Relaxed structures: P-6m2 MoC(10-10) on I4/mcm Co2B(101)

6 cells of MoC(10-10) on 3 of Co2B(101), with [1-213] along [1-1-1]; the film is strained by +1.1% and −3.8% in the plane and +0.8% along its normal. The learned potential PET-MAD placed the film on the substrate, for up to three pairs of terminations. DFT then relaxed up to 6 Å on each side of the interface, with the rest of the substrate held and the rest of the film rigid, and the same atoms of each slab alone.

The interface (21 B, 30 C, 42 Co and 30 Mo atoms), relaxed in r2SCAN+rVV10:
123
Lattice="4.0712 0 0 -0.7537 11.7545 0 0 0 35.84" pbc="T T F"
Co 2.08 3.617 6.721
Co 3.186 7.536 6.721
Co 0.221 11.454 6.721
B 2.011 1.522 6.983
B 3.117 5.44 6.983
B 0.151 9.358 6.983
Co -0.025 2.024 7.245
Co 1.081 5.943 7.245
Co 2.187 9.861 7.245
Co 2.941 0.182 8.327
Co -0.025 4.101 8.327
Co 1.081 8.019 8.327
B 0.905 0.685 8.588
B 2.011 4.603 8.588
B 3.117 8.521 8.588
Co 1.942 2.508 8.85
Co 3.047 6.426 8.85
Co 0.082 10.344 8.85
Co 3.94 1.944 9.932
Co 0.974 5.862 9.932
Co 2.08 9.78 9.932
B 0.905 3.766 10.194
B 2.011 7.684 10.194
B 3.117 11.602 10.194
Co 1.835 0.351 10.456
Co 2.941 4.269 10.456
Co -0.025 8.187 10.456
Co 1.835 2.427 11.538
Co 2.941 6.345 11.538
Co -0.025 10.263 11.538
B 3.87 2.929 11.8
B 0.905 6.847 11.8
B 2.011 10.766 11.8
Co 3.801 0.834 12.062
Co 0.836 4.752 12.062
Co 1.942 8.67 12.062
Co 1.723 0.279 13.143
Co -0.117 8.109 13.14
Co 2.831 4.176 13.151
B 2.738 2.08 13.419
B -0.193 5.989 13.411
B 0.925 9.941 13.39
Co 0.69 2.584 13.678
Co 1.846 6.506 13.662
Co 2.961 10.442 13.67
Co 1.896 8.578 14.672
Co 3.667 0.734 14.812
Co 0.774 4.662 14.774
B 1.589 1.278 15.008
B 2.797 5.217 14.986
B -0.15 9.086 15.09
Co 2.587 3.08 15.289
Co -0.179 6.978 15.256
Co 0.831 10.898 15.252
B 2.928 8.256 16.435
Co 0.435 2.508 16.462
Co 1.819 6.422 16.469
Co 2.849 10.322 16.459
B 0.429 0.36 16.737
B 1.595 4.279 16.733
Co 2.371 0.948 16.828
Co 3.614 4.856 16.789
Co 0.958 8.702 16.816
C 0.812 3.853 18.103
C 1.113 0.019 18.182
C 2.704 5.839 18.225
C 2.317 9.72 18.207
C 3.023 1.913 18.303
C 0.482 7.813 18.373
Mo 2.84 3.88 19.043
Mo 0.65 5.833 19.037
Mo 2.524 7.794 19.046
Mo 2.349 11.691 19.044
Mo 0.965 1.917 19.054
Mo 0.349 9.771 19.061
C -0.032 0.932 20.72
C 1.867 2.89 20.733
C -0.292 4.846 20.718
C 1.606 6.812 20.733
C 3.502 8.773 20.731
C 1.357 10.733 20.715
Mo 1.996 0.93 21.577
Mo -0.169 2.891 21.572
Mo 1.739 4.849 21.564
Mo -0.426 6.809 21.57
Mo 1.479 8.772 21.573
Mo -0.677 10.732 21.584
C 2.943 1.912 23.255
C 0.782 3.871 23.255
C 2.692 5.83 23.255
C 0.531 7.79 23.255
C 2.441 9.749 23.255
C 0.28 11.708 23.255
Mo 0.907 1.916 24.104
Mo 2.817 3.875 24.104
Mo 0.656 5.834 24.104
Mo 2.566 7.793 24.104
Mo 0.405 9.752 24.104
Mo 2.314 11.711 24.104
C -0.05 0.934 25.789
C 1.86 2.893 25.789
C -0.301 4.852 25.789
C 1.609 6.811 25.789
C -0.552 8.77 25.789
C 1.358 10.729 25.789
Mo 1.988 0.936 26.642
Mo -0.173 2.896 26.642
Mo 1.737 4.855 26.642
Mo -0.424 6.814 26.642
Mo 1.486 8.773 26.642
Mo -0.675 10.732 26.642
C 2.943 1.912 28.355
C 0.782 3.871 28.355
C 2.692 5.83 28.355
C 0.531 7.79 28.355
C 2.441 9.749 28.355
C 0.28 11.708 28.355
Mo 0.91 1.915 29.091
Mo 2.821 3.874 29.091
Mo 0.659 5.833 29.091
Mo 2.569 7.792 29.091
Mo 0.408 9.751 29.091
Mo 2.318 11.71 29.091

The strained slab of P-6m2 MoC(10-10) alone (30 C and 30 Mo atoms), relaxed in r2SCAN+rVV10:
60
Lattice="4.0712 0 0 -0.7537 11.7545 0 0 0 24" pbc="T T F"
C 2.945 1.907 6.614
C 0.784 3.866 6.614
C 2.694 5.825 6.614
C 0.533 7.785 6.614
C 2.443 9.744 6.614
C 0.281 11.703 6.614
Mo 0.91 1.907 7.227
Mo 2.82 3.866 7.227
Mo 0.658 5.825 7.227
Mo 2.568 7.785 7.227
Mo 0.407 9.744 7.227
Mo 2.317 11.703 7.227
C -0.046 0.927 8.944
C 1.864 2.886 8.944
C -0.297 4.845 8.944
C 1.613 6.804 8.944
C -0.548 8.764 8.944
C 1.362 10.723 8.944
Mo 1.99 0.927 9.775
Mo -0.171 2.886 9.775
Mo 1.739 4.846 9.775
Mo -0.422 6.805 9.775
Mo 1.488 8.764 9.775
Mo -0.673 10.723 9.775
C 2.946 1.905 11.459
C 0.785 3.864 11.459
C 2.695 5.824 11.459
C 0.533 7.783 11.459
C 2.443 9.742 11.459
C 0.282 11.701 11.459
Mo 0.91 1.909 12.309
Mo 2.82 3.868 12.309
Mo 0.658 5.827 12.309
Mo 2.568 7.786 12.309
Mo 0.407 9.745 12.309
Mo 2.317 11.704 12.309
C -0.047 0.927 13.993
C 1.863 2.886 13.993
C -0.299 4.845 13.993
C 1.611 6.804 13.993
C -0.55 8.764 13.993
C 1.36 10.723 13.993
Mo 1.991 0.93 14.847
Mo -0.17 2.889 14.847
Mo 1.74 4.848 14.847
Mo -0.421 6.807 14.847
Mo 1.489 8.766 14.847
Mo -0.673 10.725 14.847
C 2.946 1.905 16.559
C 0.785 3.864 16.559
C 2.695 5.824 16.559
C 0.533 7.783 16.559
C 2.443 9.742 16.559
C 0.282 11.701 16.559
Mo 0.913 1.908 17.295
Mo 2.823 3.867 17.295
Mo 0.662 5.826 17.295
Mo 2.572 7.785 17.295
Mo 0.411 9.744 17.295
Mo 2.321 11.703 17.295
